Relaxed crystal structures

Zn16S15Br (I-43m), relaxed in r2SCAN:
{"group": "I-43m", "cell": {"a": 10.877}, "sites": [["Zn", "8c", 0.1421, 0.1421, 0.1421], ["Zn", "24g", 0.1242, 0.1242, 0.6242], ["S", "6b", 0, 0.5, 0.5], ["S", "24g", 0.2483, 0.2483, 0.4983], ["Br", "2a", 0, 0, 0]]}

Zn16S15F (I-43m), relaxed in r2SCAN:
{"group": "I-43m", "cell": {"a": 10.744}, "sites": [["Zn", "8c", 0.12, 0.12, 0.12], ["Zn", "24g", 0.126, 0.126, 0.6242], ["S", "6b", 0, 0.5, 0.5], ["S", "24g", 0.2479, 0.2479, 0.9994], ["F", "2a", 0, 0, 0]]}

Zn16AsS15 (I-43m), relaxed in r2SCAN:
{"group": "I-43m", "cell": {"a": 10.81}, "sites": [["Zn", "8c", 0.1272, 0.1272, 0.1272], ["Zn", "24g", 0.1242, 0.1242, 0.6257], ["As", "2a", 0, 0, 0], ["S", "6b", 0, 0.5, 0.5], ["S", "24g", 0.2484, 0.2484, 0.5003]]}

Zn16AsS15 (I-43m), relaxed in HSE06:
{"group": "I-43m", "cell": {"a": 10.883}, "sites": [["Zn", "8c", 0.1277, 0.1277, 0.1277], ["Zn", "24g", 0.1241, 0.1241, 0.6257], ["As", "2a", 0, 0, 0], ["S", "6b", 0, 0.5, 0.5], ["S", "24g", 0.2484, 0.2484, 0.5001]]}

Zn16PoS15 (I-43m), relaxed in r2SCAN:
{"group": "I-43m", "cell": {"a": 10.891}, "sites": [["Zn", "8c", 0.1394, 0.1394, 0.1394], ["Zn", "24g", 0.1227, 0.1227, 0.6253], ["Po", "2a", 0, 0, 0], ["S", "6b", 0, 0.5, 0.5], ["S", "24g", 0.2458, 0.2458, 0.4999]]}

BiZn16S15 (I-43m), no spin, relaxed in r2SCAN:
{"group": "I-43m", "cell": {"a": 10.889}, "sites": [["Zn", "8c", 0.1381, 0.1381, 0.1381], ["Zn", "24g", 0.1228, 0.1228, 0.6255], ["Bi", "2a", 0, 0, 0], ["S", "6b", 0, 0.5, 0.5], ["S", "24g", 0.2457, 0.2457, 0.4998]]}

Zn16S15I (I-43m), no spin, relaxed in r2SCAN:
{"group": "I-43m", "cell": {"a": 10.924}, "sites": [["Zn", "8c", 0.1481, 0.1481, 0.1481], ["Zn", "24g", 0.1235, 0.1235, 0.6246], ["I", "2a", 0, 0, 0], ["S", "6b", 0, 0.5, 0.5], ["S", "24g", 0.2467, 0.2467, 0.4983]]}

Zn16NS15 (I-43m), no spin, relaxed in r2SCAN:
{"group": "I-43m", "cell": {"a": 10.661}, "sites": [["Zn", "8c", 0.1058, 0.1058, 0.1058], ["Zn", "24g", 0.1271, 0.1271, 0.6256], ["N", "2a", 0, 0, 0], ["S", "6b", 0, 0.5, 0.5], ["S", "24g", 0.2539, 0.2539, 0.5016]]}

Zn16TeS15 (I-43m), relaxed in r2SCAN:
{"group": "I-43m", "cell": {"a": 10.868}, "sites": [["Zn", "8c", 0.1363, 0.1363, 0.1363], ["Zn", "24g", 0.1232, 0.1232, 0.6253], ["Te", "2a", 0, 0, 0], ["S", "6b", 0, 0.5, 0.5], ["S", "24g", 0.2466, 0.2466, 0.5]]}

Zn16S15Cl (I-43m), relaxed in r2SCAN:
{"group": "I-43m", "cell": {"a": 10.865}, "sites": [["Zn", "8c", 0.1358, 0.1358, 0.1358], ["Zn", "24g", 0.1243, 0.1243, 0.6238], ["S", "6b", 0, 0.5, 0.5], ["S", "24g", 0.2492, 0.2492, 0.4984], ["Cl", "2a", 0, 0, 0]]}

Zn16OS15 (I-43m), relaxed in r2SCAN:
{"group": "I-43m", "cell": {"a": 10.669}, "sites": [["Zn", "8c", 0.1103, 0.1103, 0.1103], ["Zn", "24g", 0.1273, 0.1273, 0.6246], ["O", "2a", 0, 0, 0], ["S", "6b", 0, 0.5, 0.5], ["S", "24g", 0.2455, 0.2455, 0.0003]]}

Zn16SeS15 (I-43m), relaxed in r2SCAN:
{"group": "I-43m", "cell": {"a": 10.812}, "sites": [["Zn", "8c", 0.1296, 0.1296, 0.1296], ["Zn", "24g", 0.1243, 0.1243, 0.6251], ["Se", "2a", 0, 0, 0], ["S", "6b", 0, 0.5, 0.5], ["S", "24g", 0.2487, 0.2487, 0.4999]]}

Zn16SbS15 (I-43m), relaxed in r2SCAN:
{"group": "I-43m", "cell": {"a": 10.87}, "sites": [["Zn", "8c", 0.1353, 0.1353, 0.1353], ["Zn", "24g", 0.123, 0.123, 0.6257], ["Sb", "2a", 0, 0, 0], ["S", "6b", 0, 0.5, 0.5], ["S", "24g", 0.2463, 0.2463, 0.5]]}

Zn16SbS15 (I-43m), no spin, relaxed in r2SCAN:
{"group": "I-43m", "cell": {"a": 10.868}, "sites": [["Zn", "8c", 0.135, 0.135, 0.135], ["Zn", "24g", 0.123, 0.123, 0.6258], ["Sb", "2a", 0, 0, 0], ["S", "6b", 0, 0.5, 0.5], ["S", "24g", 0.2464, 0.2464, 0.5]]}
